Relaxed surfaces of GeVO2 (R-3m)

Miller indices refer to the conventional cell with roughly a = 3.0 Å, c = 19.4 Å. A slab's termination, or an adsorbate's site, needn't be the most stable one. Unless it was free, the lattice is the bulk crystal's, which may come from another functional.

A (0001) slab (8 Ge, 16 O and 8 V atoms, net moment 0.4 μB), relaxed in r2SCAN with the first 12 atoms held:
32
Lattice="2.8982 0 0 0.0004 10.2188 0 0 0 27.4041" pbc="T T F"
O 0 1.64 11.568
O 1.449 4.195 11.568
O 0 6.75 11.568
O 1.449 9.304 11.568
Ge 0 1.621 13.702
Ge 1.449 4.175 13.702
Ge 0 6.73 13.702
Ge 1.449 9.285 13.702
O 0 1.601 15.836
O 1.449 4.156 15.836
O 0 6.71 15.836
O 1.449 9.265 15.836
Ge 1.449 2.609 7.475
Ge 0 5.037 7.477
O 1.449 2.549 9.392
O 0 5.071 9.388
O 0 0.015 9.515
O 1.45 7.662 9.509
V 0 8.472 10.434
V 1.449 0.768 10.463
V 0 3.354 10.533
V 1.449 5.966 10.497
V 0 4.939 16.907
V 1.449 7.552 16.871
V 0 10.137 16.941
V 1.449 2.433 16.97
O 1.449 0.672 17.889
O 2.898 3.243 17.895
O 1.449 5.834 18.016
O 0 8.356 18.012
Ge 1.449 5.868 19.927
Ge 0 8.296 19.929
